Relaxed crystal structures

YH3 (Fm-3m), relaxed in r2SCAN:
{"group": "Fm-3m", "cell": {"a": 5.157}, "sites": [["Y", "4a", 0, 0, 0], ["H", "8c", 0.25, 0.25, 0.25], ["H", "4b", 0.5, 0.5, 0.5]]}

Y2H5 (P4/mmm), relaxed in r2SCAN:
{"group": "P4/mmm", "cell": {"a": 3.666, "c": 5.151}, "sites": [["Y", "1a", 0, 0, 0], ["Y", "1d", 0.5, 0.5, 0.5], ["H", "4i", 0, 0.5, 0.2624], ["H", "1c", 0.5, 0.5, 0]]}

Y2C2H3 (C2/m), relaxed in r2SCAN:
{"group": "C2/m", "cell": {"a": 6.617, "b": 3.656, "c": 6.333, "beta": 95.55}, "sites": [["Y", "4i", 0.3553, 0, 0.2313], ["C", "4i", 0.0739, 0, 0.4403], ["H", "2a", 0, 0, 0], ["H", "4i", 0.3166, 0, 0.8754]]}

YC2H (Cmcm), relaxed in r2SCAN:
{"group": "Cmcm", "cell": {"a": 3.719, "b": 9.435, "c": 4.612}, "sites": [["Y", "4c", 0, 0.1746, 0.25], ["C", "8f", 0, 0.4398, 0.0887], ["H", "4c", 0, 0.7952, 0.25]]}

YC2 (Cmcm), relaxed in r2SCAN:
{"group": "Cmcm", "cell": {"a": 3.653, "b": 8.321, "c": 4.814}, "sites": [["Y", "4c", 0, 0.1466, 0.25], ["C", "8f", 0, 0.4304, 0.0949]]}

YC4 (Cmcm), relaxed in r2SCAN:
{"group": "Cmcm", "cell": {"a": 4.021, "b": 11.859, "c": 5.005}, "sites": [["Y", "4c", 0, 0.1968, 0.25], ["C", "8f", 0, 0.3774, -0.0013], ["C", "4c", 0, 0.4364, 0.25], ["C", "4c", 0, 0.5589, 0.25]]}

YC3 (Cmcm), relaxed in r2SCAN:
{"group": "Cmcm", "cell": {"a": 3.957, "b": 12.73, "c": 3.682}, "sites": [["Y", "4c", 0, 0.1662, 0.25], ["C", "4c", 0, 0.3684, 0.25], ["C", "8f", 0, 0.4449, -0.0554]]}

YC2 (C2/m), relaxed in r2SCAN:
{"group": "C2/m", "cell": {"a": 5.166, "b": 5.081, "c": 6.133, "beta": 100.12}, "sites": [["Y", "4i", 0.7063, 0, 0.2998], ["C", "4i", 0.2133, 0, 0.3085], ["C", "4i", 0.0925, 0, 0.0893]]}

Y3C4H2 (Cmmm), relaxed in r2SCAN:
{"group": "Cmmm", "cell": {"a": 4.861, "b": 12.081, "c": 3.65}, "sites": [["Y", "2a", 0, 0, 0], ["Y", "4j", 0, 0.348, 0.5], ["C", "8p", 0.1528, 0.2022, 0], ["H", "4h", 0.256, 0, 0.5]]}

Y3C5 (Cmmm), relaxed in r2SCAN:
{"group": "Cmmm", "cell": {"a": 4.958, "b": 12.353, "c": 3.53}, "sites": [["Y", "2a", 0, 0, 0], ["Y", "4j", 0, 0.3603, 0.5], ["C", "8p", 0.1425, 0.2093, 0], ["C", "2b", 0.5, 0, 0]]}

YH3 (P63/mmc), relaxed in r2SCAN:
{"group": "P6_3/mmc", "cell": {"a": 3.665, "c": 6.608}, "sites": [["Y", "2c", "1/3", "2/3", 0.25], ["H", "2b", 0, 0, 0.25], ["H", "4f", "1/3", "2/3", 0.5926]]}

YC4 (Cmcm), relaxed in r2SCAN:
{"group": "Cmcm", "cell": {"a": 3.931, "b": 13.15, "c": 4.403}, "sites": [["Y", "4c", 0, 0.181, 0.25], ["C", "8f", 0, 0.3583, 0.0868], ["C", "8f", 0, 0.4512, -0.0826]]}
